Relaxed structures from a DFT study of a Si vacancy near the interface of SiO2 on the polar faces of 4H-SiC (model 4)

They can include metastable forms and reference structures, such as a clean host or a free molecule. Learned potentials proposed many of the starting structures, and made any amorphous part.

A periodic cell (C184H16O124Si235, charge -2, net moment 2 μB), relaxed in HSE06:
559
Lattice="10.6704 11.089 0 -11.524 11.089 0 -0.2095 -0.4619 25.8273" pbc="T T T"
C -1.305 20.31 0.549
C -0.882 9.214 0.569
C 0.765 3.333 0.726
C -2.211 4.127 0.662
C -8.909 8.553 0.742
C -3.922 9.962 0.686
C 7.177 9.964 0.666
C -9.879 11.493 0.709
C 1.218 11.482 0.737
C -1.786 12.216 0.74
C 9.318 12.225 0.706
C -4.814 13.008 0.707
C 6.285 13.007 0.708
C 0.336 14.421 0.732
C -2.64 15.217 0.666
C 2.949 5.535 0.802
C -0.039 6.284 0.783
C -3.049 7.032 0.812
C -6.025 7.737 0.85
C 2.185 8.564 0.783
C -6.923 10.662 0.759
C 4.183 10.664 0.763
C -5.599 15.805 0.829
C 5.498 15.804 0.828
C 2.523 16.619 0.8
C -0.46 17.371 0.755
C -3.482 18.125 0.79
C 5.073 7.739 0.851
C -7.752 13.663 0.854
C 3.345 13.662 0.854
Si 8.927 10.463 1.243
Si 1.684 6.79 1.331
Si -1.326 7.52 1.331
Si 0.806 9.746 1.333
Si -2.181 10.461 1.273
Si -5.216 11.237 1.272
Si 5.899 11.236 1.278
Si -3.075 13.468 1.318
Si 8.033 13.458 1.316
Si 1.255 17.885 1.323
Si -1.746 18.623 1.309
Si 0.353 1.6 1.359
Si 2.482 3.815 1.379
Si -0.499 4.57 1.359
Si -3.469 5.305 1.397
Si 4.65 6.007 1.387
Si -4.329 8.24 1.403
Si 6.781 8.246 1.401
Si -8.188 11.925 1.407
Si 2.926 11.929 1.4
Si -0.077 12.702 1.368
Si 2.055 14.908 1.38
Si -0.927 15.674 1.363
Si -3.895 16.407 1.399
Si 4.22 17.096 1.386
Si 0.397 20.835 1.35
Si -7.273 8.968 1.543
Si 3.845 8.971 1.54
Si -6.081 14.149 1.542
Si 5.023 14.145 1.542
C -10.165 9.757 3.141
C 8.772 10.591 3.098
C 0.371 1.6 3.242
C 1.666 6.793 3.239
C -1.327 7.526 3.235
C 0.796 9.725 3.232
C -2.184 10.463 3.194
C -5.172 11.218 3.206
C 5.914 11.216 3.212
C -3.052 13.443 3.227
C 8.049 13.451 3.225
C 1.247 17.878 3.23
C -1.797 18.451 3.156
C 2.493 3.817 3.273
C -0.49 4.56 3.25
C -3.468 5.298 3.282
C 4.657 6.019 3.284
C -4.31 8.257 3.283
C 6.773 8.258 3.283
C 2.926 11.935 3.285
C -8.161 11.956 3.288
C -0.061 12.686 3.252
C 2.069 14.9 3.274
C -0.911 15.642 3.253
C -3.904 16.387 3.284
C 4.237 17.103 3.282
C -7.271 8.973 3.371
C 3.809 8.986 3.37
C 5.055 14.147 3.371
C -6.041 14.156 3.371
Si -1.774 12.197 3.85
Si 0.787 3.313 3.877
Si -2.189 4.062 3.885
Si 2.936 5.54 3.878
Si -0.048 6.289 3.859
Si -3.031 7.026 3.885
Si -6.007 7.745 3.925
Si 5.092 7.743 3.929
Si 2.078 8.499 3.898
Si -0.913 9.241 3.861
Si -3.896 9.988 3.857
Si 7.217 9.975 3.871
Si -6.879 10.723 3.899
Si 4.231 10.728 3.909
Si -9.898 11.395 3.853
Si 1.216 11.452 3.879
Si 9.342 12.18 3.851
Si -4.743 12.923 3.894
Si 6.365 12.917 3.895
Si -7.761 13.66 3.923
Si 3.336 13.663 3.924
Si 0.36 14.416 3.881
Si -2.614 15.162 3.884
Si -5.593 15.89 3.927
Si 5.502 15.887 3.925
Si 2.505 16.64 3.874
Si -0.465 17.402 3.865
Si -3.451 18.135 3.899
Si 1.607 19.62 3.873
C 9.327 12.188 5.749
C 0.787 3.318 5.763
C -2.187 4.055 5.772
C 2.931 5.542 5.764
C -0.055 6.282 5.752
C -3.038 7.019 5.773
C -6.019 7.751 5.799
C 5.075 7.753 5.801
C 2.072 8.502 5.778
C -0.913 9.243 5.753
C -3.895 9.985 5.756
C 7.199 9.982 5.764
C -6.874 10.722 5.785
C 4.223 10.723 5.789
C -9.883 11.447 5.756
C 1.22 11.453 5.766
C -1.771 12.192 5.75
C -4.743 12.925 5.784
C 6.358 12.923 5.785
C -7.749 13.666 5.797
C 3.352 13.665 5.796
C 0.362 14.409 5.766
C -2.616 15.146 5.773
C -5.598 15.888 5.8
C 5.504 15.887 5.798
C 2.506 16.631 5.761
C -0.481 17.373 5.755
C -3.472 18.109 5.782
C 1.64 19.59 5.769
C -1.358 20.321 5.904
Si -0.913 2.808 6.397
Si 1.222 5.039 6.378
Si -1.761 5.779 6.389
Si -4.749 6.523 6.414
Si 3.362 7.264 6.398
Si 0.365 8.007 6.39
Si -2.621 8.75 6.387
Si -5.602 9.487 6.406
Si 5.51 9.488 6.413
Si -8.604 10.222 6.385
Si 2.511 10.229 6.398
Si -0.49 10.968 6.386
Si -3.469 11.699 6.407
Si 7.64 11.688 6.405
Si -6.456 12.436 6.414
Si 4.651 12.439 6.417
Si -9.463 13.162 6.389
Si 1.641 13.185 6.399
Si -1.341 13.917 6.399
Si 6.784 14.647 6.413
Si -4.316 14.653 6.413
Si -7.312 15.392 6.396
Si 3.784 15.399 6.394
Si 0.79 16.145 6.378
Si -2.185 16.883 6.387
Si -5.166 17.614 6.417
Si 2.919 18.365 6.387
Si -0.097 19.131 6.373
Si -3.009 19.848 6.388
Si -0.928 22.003 6.365
C -0.054 -0.095 8.293
C 2.074 2.102 8.282
C -0.913 2.822 8.305
C -3.887 3.561 8.312
C 1.223 5.044 8.265
C -1.766 5.78 8.282
C -4.757 6.52 8.299
C 6.333 6.518 8.303
C -7.734 7.262 8.281
C 3.358 7.262 8.285
C 0.364 8.008 8.284
C -2.623 8.748 8.282
C 8.444 8.738 8.308
C -5.596 9.486 8.31
C 5.494 9.487 8.315
C -8.588 10.228 8.287
C 2.51 10.229 8.289
C -0.486 10.973 8.281
C -3.469 11.698 8.307
C 7.63 11.695 8.31
C -6.449 12.433 8.311
C 4.649 12.434 8.313
C 1.647 13.19 8.285
C -1.339 13.909 8.306
C -4.314 14.651 8.313
C -7.307 15.389 8.277
C 3.792 15.389 8.275
C 0.798 16.129 8.266
C -2.194 16.871 8.286
C -0.045 19.08 8.299
Si -1.346 20.339 8.849
Si -1.335 1.091 8.938
Si 0.793 3.328 8.91
Si -2.177 4.056 8.931
Si -5.179 4.789 8.908
Si 2.935 5.525 8.878
Si -0.056 6.268 8.882
Si -3.054 7.014 8.889
Si -6.039 7.761 8.915
Si 5.062 7.761 8.919
Si -9.02 8.495 8.891
Si 2.083 8.499 8.892
Si -0.918 9.252 8.892
Si -3.891 9.979 8.934
Si 7.208 9.972 8.943
Si -6.89 10.708 8.933
Si 4.215 10.709 8.938
Si -9.875 11.469 8.889
Si 1.229 11.47 8.891
Si -1.771 12.187 8.937
Si -4.746 12.931 8.939
Si 6.359 12.925 8.94
Si -7.74 13.667 8.891
Si 3.362 13.67 8.893
Si 0.367 14.424 8.914
Si -2.605 15.154 8.932
Si -5.608 15.88 8.91
Si 2.508 16.618 8.875
Si -0.478 17.364 8.885
Si -3.485 18.109 8.897
C 2.939 5.511 10.746
C 2.512 16.601 10.745
C 0.792 3.339 10.813
C -2.174 4.064 10.84
C -5.187 4.784 10.795
C -0.051 6.268 10.756
C -3.06 7.013 10.76
C -6.04 7.764 10.814
C 5.056 7.764 10.817
C -9.011 8.496 10.775
C 2.082 8.495 10.77
C -0.912 9.257 10.772
C -3.887 9.98 10.84
C -6.883 10.703 10.847
C 4.212 10.705 10.849
C -9.858 11.482 10.766
C 1.235 11.482 10.762
C -1.777 12.179 10.847
C -4.743 12.931 10.84
C 6.353 12.932 10.842
C -7.732 13.662 10.766
C 3.365 13.664 10.766
C 0.365 14.429 10.814
C -2.601 15.151 10.841
C -5.614 15.871 10.797
C -0.479 17.353 10.763
C -3.489 18.096 10.77
C -1.34 20.346 10.761
C -1.352 1.093 10.853
C 7.205 9.984 10.85
Si 1.668 6.747 11.345
Si -1.335 7.512 11.319
Si -10.292 9.754 11.345
Si 1.239 17.84 11.344
Si -1.761 18.606 11.316
Si 0.367 1.603 11.405
Si 2.524 3.784 11.407
Si -3.484 5.287 11.409
Si -6.473 6.027 11.387
Si 4.626 6.025 11.389
Si -4.323 8.252 11.424
Si 6.778 8.252 11.428
Si 0.811 9.756 11.351
Si -8.158 11.967 11.429
Si 2.94 11.97 11.428
Si -0.06 12.697 11.406
Si -6.056 14.146 11.439
Si 5.043 14.147 11.438
Si 2.097 14.877 11.407
Si -3.911 16.376 11.413
Si -2.612 2.343 11.488
Si -0.469 4.581 11.488
Si -7.338 8.976 11.478
Si 3.761 8.975 11.478
Si -2.183 10.446 11.513
Si 8.917 10.442 11.508
Si -5.173 11.208 11.476
Si 5.926 11.209 11.481
Si -3.04 13.434 11.486
Si -0.898 15.673 11.492
C -1.342 7.51 13.136
C -1.769 18.6 13.137
C 1.704 6.693 13.186
C -10.246 9.805 13.192
C 0.852 9.805 13.193
C 1.277 17.782 13.188
C 0.352 1.613 13.265
C 2.643 3.66 13.311
C -3.524 5.275 13.293
C -6.493 6.03 13.26
C 4.605 6.028 13.261
C -4.315 8.244 13.317
C 6.781 8.243 13.321
C -8.117 12.127 13.349
C 2.978 12.128 13.346
C -0.075 12.701 13.265
C 2.215 14.75 13.31
C -3.951 16.361 13.298
C -2.632 2.36 13.414
C -5.173 11.21 13.378
C 5.921 11.212 13.383
C -3.057 13.447 13.411
C -6.216 14.098 13.358
C 4.881 14.1 13.357
C -0.44 4.611 13.496
C -7.361 8.976 13.456
C 3.734 8.975 13.455
C -2.173 10.411 13.543
C 8.923 10.411 13.547
C -0.867 15.698 13.499
Si -2.993 7.014 13.809
C -7.743 13.663 13.773
C 3.353 13.665 13.771
Si -3.418 18.103 13.81
Si -5.28 4.774 13.88
Si 2.938 5.456 13.861
Si 0.008 6.479 13.918
Si -6.008 7.708 13.919
Si 5.091 7.706 13.92
Si 1.905 8.425 13.912
Si -0.741 9.104 13.925
Si -9.852 11.511 13.857
Si 1.246 11.513 13.857
Si -5.705 15.861 13.882
Si 2.51 16.547 13.862
Si -0.42 17.57 13.92
Si 1.476 19.515 13.912
Si -1.169 20.193 13.926
Si -1.314 1.106 13.993
Si 0.866 3.283 13.951
Si -2.226 4.115 14.012
Si -6.908 10.756 13.964
Si 4.188 10.758 13.963
Si -1.741 12.196 13.993
Si -4.791 12.949 13.999
Si 6.305 12.952 14.001
Si 0.439 14.374 13.952
Si -2.653 15.203 14.014
Si -3.96 9.936 14.056
Si 7.136 9.937 14.059
H -7.761 13.679 14.864
H 3.334 13.68 14.863
C 0.388 8.013 15.132
C -0.039 19.102 15.134
O -2.657 6.98 15.421
O -3.083 18.065 15.424
O -5.44 4.896 15.511
O 2.812 5.43 15.496
O -5.731 7.499 15.535
O 5.362 7.496 15.537
O -10.024 11.537 15.508
O 1.073 11.534 15.506
O -5.871 15.982 15.513
O 2.39 16.514 15.497
O -1.039 1.211 15.627
O 0.887 3.019 15.597
O -2.481 4.356 15.638
O -6.852 10.672 15.609
O 4.233 10.673 15.607
O -1.465 12.297 15.626
O -4.602 13.006 15.632
O 6.491 13.01 15.634
O 0.462 14.105 15.597
O -2.909 15.439 15.641
O -4.343 9.856 15.685
O 6.744 9.858 15.687
Si 0.471 1.538 16.159
H 0.392 8.071 16.213
Si 0.045 12.625 16.159
H -0.034 19.161 16.215
Si -2.64 5.75 16.476
Si -5.491 6.201 16.487
Si 5.606 6.199 16.488
Si -3.067 16.834 16.478
Si -5.657 10.208 16.605
Si 5.428 10.209 16.603
Si 2.895 5.489 17.101
Si 2.468 16.578 17.102
Si -4.807 12.929 17.226
Si 6.284 12.93 17.228
O -4.056 6.023 17.276
O -4.484 17.108 17.277
O -1.321 5.751 17.399
O -1.749 16.833 17.402
O 1.441 6.09 17.524
O -6.795 6.259 17.454
O 4.301 6.257 17.456
O 1.013 17.176 17.521
O -5.277 11.438 17.568
O 5.804 11.441 17.566
O -6.011 13.94 17.57
O 5.087 13.948 17.574
O 0.565 1.46 17.75
O 0.143 12.545 17.748
O -6.243 9.201 17.756
O 4.834 9.201 17.751
O 3.195 4.106 17.887
O 2.768 15.198 17.893
Si -0.024 6.213 18.224
O -3.521 13.108 18.208
O 7.57 13.103 18.21
Si -0.451 17.298 18.225
O -0.344 7.771 18.556
Si -7.058 14.518 18.644
Si 4.04 14.523 18.649
O -0.772 18.856 18.552
O -0.596 10.387 19.125
O -1.018 21.471 19.118
Si 0.238 0.874 19.212
Si -0.187 11.967 19.213
Si -6.525 9.619 19.311
Si 4.569 9.618 19.308
O 0.043 5.254 19.547
O -7.59 10.825 19.48
O 3.51 10.829 19.487
O -7.778 13.374 19.477
O 3.322 13.378 19.483
O -0.381 16.342 19.549
Si -0.022 8.956 19.606
Si -0.447 20.041 19.602
O -9.518 9.002 19.744
O 1.577 9.01 19.749
O -6.129 15.398 19.661
O 4.97 15.402 19.667
O -0.995 1.759 19.797
O -1.416 12.858 19.795
Si -3.036 13.049 19.768
Si 8.056 13.044 19.771
O -5.146 9.981 20.014
O 5.961 9.97 19.987
O -9.94 12.034 20.111
O 1.159 12.036 20.113
O 2.241 6.474 20.229
O -7.078 8.358 20.168
O 4.014 8.365 20.179
Si -8.322 12.067 20.2
Si 2.777 12.071 20.204
O 1.823 17.555 20.223
O -3.183 3.366 20.375
O -3.612 14.454 20.375
Si -8.574 8.017 20.612
Si 2.518 8.025 20.618
O -3.579 11.84 20.716
O 7.502 11.841 20.718
Si 1.074 5.466 20.758
Si -5.086 14.982 20.845
Si 6.015 14.983 20.848
Si 0.652 16.556 20.759
O -2.847 9.275 20.94
O 8.253 9.285 20.944
O -0.531 8.496 21.07
Si -4.039 10.337 21.092
Si 7.049 10.333 21.083
O -0.959 19.583 21.065
O 1.788 4.166 21.406
O 1.362 15.252 21.408
O -5.73 13.704 21.586
O 5.372 13.702 21.588
O -2.516 6.758 21.739
O -2.948 17.853 21.736
Si -1.942 8.268 21.805
O -7.881 12.197 21.762
O 3.215 12.2 21.767
O -4.967 16.24 21.845
Si -2.368 19.362 21.807
O -4.536 5.15 21.853
O 0.382 6.194 22.024
O -0.034 17.288 22.024
O -8.947 8.211 22.186
O 2.133 8.216 22.193
Si -6.954 13.275 22.526
Si 4.146 13.278 22.527
O -4.54 10.068 22.611
O 6.514 10.055 22.589
Si -4.036 17.198 22.748
Si -3.605 6.109 22.755
Si 2.426 4.379 22.903
O -7.745 14.625 22.935
O 3.361 14.632 22.931
Si 2.003 15.467 22.903
Si 1.377 7.032 23.023
Si 0.96 18.13 23.028
O 2.596 5.961 23.288
O 2.167 17.044 23.297
O -4.461 7.382 23.371
O 6.617 7.374 23.36
O -1.894 8.58 23.405
O -2.326 19.676 23.4
Si -4.852 8.947 23.75
Si 6.218 8.936 23.734
O -2.868 5.173 23.893
O -6.319 12.669 23.891
O 4.777 12.669 23.893
O -3.301 16.259 23.884
O -6.452 9.048 23.962
O 4.612 9.026 23.954
O 1.004 1.446 24.111
O -0.977 3.262 24.112
O 1.464 3.935 24.089
O -11.116 10.081 24.075
O -0.013 10.064 24.097
O 0.547 12.517 24.138
O -3.871 13.646 24.077
O 7.225 13.646 24.072
O -1.404 14.358 24.116
O 1.052 14.996 24.087
O 0.33 7.475 24.171
O -8.557 10.732 24.158
O 2.538 10.748 24.173
O -0.097 18.581 24.159
Si -0.719 8.687 24.531
Si -1.146 19.793 24.528
Si -2.444 3.736 24.602
Si -2.875 14.831 24.605
Si 0.473 2.848 24.711
Si -10.05 11.105 24.699
Si 1.043 11.099 24.714
Si 0.04 13.938 24.719
Si -7.636 9.616 24.9
Si 3.46 9.626 24.907
Si -5.255 13.38 24.89
Si 5.846 13.377 24.89
O -4.057 9.443 25.071
O 6.995 9.447 25.051
O -8.616 8.297 25.198
O 2.443 8.337 25.236
O -5.778 14.935 25.252
O 5.322 14.932 25.253
H 9.129 11.804 25.436
H 2.773 5.082 25.539
H -0.248 5.809 25.517
H -3.296 6.563 25.55
H -1.986 11.768 25.469
H 2.352 16.163 25.538
H -0.65 16.881 25.49
H -3.763 17.659 25.53
H -6.296 7.282 25.586
H 4.801 7.285 25.587
H -7.895 13.212 25.589
H 3.205 13.209 25.59
